Relaxed structures: Fm-3m CaTe(100) on P63/mmc WS2(0001)

5 cells of CaTe(100) on 12 of WS2(0001), with [001] along [11-20]; the film is strained by +3.5% and −0.4% in the plane and −0.3% along its normal. The learned potential PET-MAD placed the film on the substrate, for up to three pairs of terminations. DFT then relaxed up to 6 Å on each side of the interface, with the rest of the substrate held and the rest of the film rigid, and the same atoms of each slab alone.

The interface (30 Ca, 96 S, 30 Te and 48 W atoms), relaxed in r2SCAN+rVV10:
204
Lattice="6.3348 0 0 -3.1674 16.4583 0 0 0 56" pbc="T T F"
S 1.585 0.913 7.605
S 4.752 0.913 7.605
S 0.001 3.656 7.605
S 3.169 3.656 7.605
S 1.585 6.399 7.605
S 4.752 6.399 7.605
S 0.001 9.143 7.605
S 3.169 9.143 7.605
S -1.583 11.886 7.605
S 1.585 11.886 7.605
S 0.001 14.629 7.605
S 3.169 14.629 7.605
W 0 1.827 9.167
W 3.167 1.827 9.167
W 1.583 4.57 9.167
W 4.751 4.57 9.167
W 0 7.314 9.167
W 3.167 7.314 9.167
W -1.584 10.056 9.167
W 1.583 10.056 9.167
W 0 12.8 9.167
W 3.167 12.8 9.167
W -1.584 15.543 9.167
W 1.583 15.543 9.167
S 1.584 0.914 10.729
S 4.751 0.914 10.729
S 0 3.657 10.729
S 3.167 3.657 10.729
S 1.584 6.4 10.729
S 4.751 6.4 10.729
S 0 9.143 10.729
S 3.168 9.143 10.729
S -1.584 11.886 10.729
S 1.584 11.886 10.729
S 0 14.63 10.729
S 3.168 14.63 10.729
S 0 1.829 13.782
S 3.167 1.829 13.782
S 1.584 4.572 13.782
S 4.751 4.572 13.782
S 0 7.315 13.782
S 3.167 7.315 13.782
S -1.584 10.058 13.782
S 1.584 10.058 13.782
S 0 12.801 13.782
S 3.167 12.801 13.782
S -1.584 15.544 13.782
S 1.584 15.544 13.782
W 1.584 0.914 15.344
W 4.751 0.914 15.344
W 0 3.657 15.344
W 3.167 3.657 15.344
W 1.584 6.401 15.344
W 4.751 6.401 15.344
W 0 9.143 15.344
W 3.167 9.143 15.344
W -1.584 11.887 15.344
W 1.584 11.887 15.344
W 0 14.63 15.344
W 3.167 14.63 15.344
S 0 1.829 16.905
S 3.167 1.829 16.905
S 1.584 4.572 16.905
S 4.751 4.572 16.905
S 0 7.315 16.905
S 3.167 7.315 16.905
S -1.584 10.058 16.905
S 1.584 10.058 16.905
S 0 12.801 16.905
S 3.167 12.801 16.905
S -1.584 15.544 16.905
S 1.584 15.544 16.905
S 1.584 0.914 19.991
S 4.751 0.914 19.991
S 0 3.657 19.991
S 3.167 3.657 19.991
S 1.584 6.401 19.991
S 4.751 6.401 19.991
S 0 9.143 19.991
S 3.167 9.143 19.991
S -1.584 11.887 19.991
S 1.584 11.887 19.991
S 0 14.63 19.991
S 3.167 14.63 19.991
W 0 1.829 21.553
W 3.167 1.829 21.553
W 1.584 4.572 21.553
W 4.751 4.572 21.553
W 0 7.315 21.553
W 3.167 7.315 21.553
W -1.584 10.058 21.553
W 1.584 10.058 21.553
W 0 12.801 21.553
W 3.167 12.801 21.553
W -1.584 15.544 21.553
W 1.584 15.544 21.553
S 1.584 0.914 23.115
S 4.751 0.914 23.115
S 0 3.657 23.115
S 3.167 3.657 23.115
S 1.584 6.401 23.115
S 4.751 6.401 23.115
S 0 9.143 23.115
S 3.167 9.143 23.115
S -1.584 11.887 23.115
S 1.584 11.887 23.115
S 0 14.63 23.115
S 3.167 14.63 23.115
S 3.156 7.31 26.147
S 0.004 1.824 26.183
S 3.159 1.817 26.168
S 1.573 4.572 26.174
S 4.754 4.56 26.15
S 0.006 7.321 26.168
S -1.582 10.057 26.157
S 1.574 10.068 26.175
S 0.001 12.806 26.182
S 3.161 12.801 26.176
S -1.588 15.542 26.187
S 1.581 15.539 26.18
W 4.747 0.915 27.732
W -0.007 3.656 27.742
W 3.167 3.656 27.714
W 1.584 6.402 27.737
W 4.746 6.397 27.701
W -0.007 9.145 27.737
W 3.166 9.139 27.711
W -1.587 11.881 27.729
W 1.583 11.889 27.747
W -0.004 14.63 27.747
W 3.163 14.625 27.747
W 1.583 0.911 27.752
S -0.009 1.827 29.316
S 3.173 1.842 29.29
S 1.591 4.569 29.309
S 4.736 4.582 29.267
S -0.018 7.309 29.302
S 3.18 7.314 29.265
S -1.6 10.048 29.277
S 1.591 10.051 29.308
S -0.012 12.799 29.313
S 3.176 12.789 29.303
S -1.59 15.535 29.318
S 1.581 15.553 29.307
Te 2.291 0.824 32.642
Te -0.874 10.712 32.649
Te 2.282 13.993 32.636
Ca 5.465 0.83 32.704
Ca 2.271 4.124 32.704
Te 5.454 4.11 32.657
Ca -0.861 7.408 32.711
Te 2.288 7.41 32.653
Ca 2.28 10.692 32.704
Ca -0.882 13.995 32.703
Ca 2.288 0.826 35.795
Te 5.456 0.825 35.813
Te 2.289 4.119 35.815
Ca 5.457 4.115 35.804
Te -0.88 7.411 35.817
Ca 2.288 7.41 35.804
Ca -0.876 10.705 35.801
Te 2.291 10.701 35.814
Te -0.881 13.994 35.812
Ca 2.287 13.993 35.793
Te 2.289 0.827 38.967
Ca 5.456 0.827 38.967
Ca 2.289 4.119 38.967
Te 5.456 4.119 38.967
Ca -0.879 7.41 38.967
Te 2.289 7.41 38.967
Te -0.879 10.702 38.967
Ca 2.289 10.702 38.967
Ca -0.879 13.993 38.967
Te 2.289 13.993 38.967
Ca 2.289 0.827 42.137
Te 5.456 0.827 42.137
Te 2.289 4.119 42.137
Ca 5.456 4.119 42.137
Te -0.879 7.41 42.137
Ca 2.289 7.41 42.137
Ca -0.879 10.702 42.137
Te 2.289 10.702 42.137
Te -0.879 13.993 42.137
Ca 2.289 13.993 42.137
Te 2.294 0.829 45.277
Ca 5.464 0.832 45.328
Ca 2.296 4.124 45.328
Te 5.461 4.121 45.277
Ca -0.871 7.416 45.328
Te 2.294 7.413 45.277
Te -0.874 10.704 45.277
Ca 2.296 10.707 45.328
Ca -0.871 13.999 45.328
Te 2.294 13.996 45.277
Ca 2.294 0.829 48.355
Ca 5.462 4.12 48.355
Ca 2.294 7.412 48.355
Ca -0.873 10.704 48.355
Ca 2.294 13.995 48.355
Te 5.461 0.829 48.514
Te 2.293 4.121 48.514
Te -0.874 7.413 48.514
Te 2.293 10.704 48.514
Te -0.874 13.996 48.514

The strained slab of Fm-3m CaTe(100) alone (30 Ca and 30 Te atoms), relaxed in r2SCAN+rVV10:
60
Lattice="6.3348 0 0 -3.1674 16.4583 0 0 0 30.24" pbc="T T F"
Te 2.29 0.83 7.159
Te 5.459 4.121 7.157
Te 2.29 7.413 7.159
Te -0.878 10.705 7.16
Te 2.291 13.997 7.16
Ca 5.459 0.826 7.322
Ca 2.293 4.119 7.323
Ca -0.876 7.41 7.322
Ca 2.291 10.703 7.321
Ca -0.875 13.993 7.322
Ca 2.289 0.828 10.343
Ca 5.458 4.117 10.343
Ca 2.289 7.41 10.343
Ca -0.878 10.701 10.343
Ca 2.29 13.993 10.344
Te 5.456 0.829 10.397
Te 2.29 4.121 10.397
Te -0.879 7.414 10.396
Te 2.289 10.704 10.396
Te -0.878 13.996 10.397
Te 2.287 0.827 13.536
Ca 5.454 0.827 13.536
Ca 2.287 4.119 13.536
Te 5.454 4.119 13.536
Ca -0.881 7.411 13.536
Te 2.287 7.411 13.536
Te -0.881 10.702 13.536
Ca 2.287 10.702 13.536
Ca -0.881 13.994 13.536
Te 2.287 13.994 13.536
Ca 2.287 0.827 16.705
Te 5.454 0.827 16.705
Te 2.287 4.119 16.705
Ca 5.454 4.119 16.705
Te -0.881 7.411 16.705
Ca 2.287 7.411 16.705
Ca -0.881 10.702 16.705
Te 2.287 10.702 16.705
Te -0.881 13.994 16.705
Ca 2.287 13.994 16.705
Te 2.292 0.83 19.845
Te 5.459 4.121 19.845
Te 2.292 7.413 19.845
Te -0.876 10.705 19.845
Te 2.292 13.996 19.845
Ca 5.462 0.833 19.896
Ca 2.294 4.124 19.896
Ca -0.873 7.416 19.896
Ca 2.294 10.708 19.896
Ca -0.873 13.999 19.896
Ca 2.292 0.829 22.923
Ca 5.46 4.121 22.923
Ca 2.292 7.412 22.923
Ca -0.875 10.704 22.923
Ca 2.292 13.996 22.923
Te 5.459 0.83 23.083
Te 2.291 4.121 23.083
Te -0.876 7.413 23.083
Te 2.291 10.704 23.083
Te -0.876 13.996 23.083
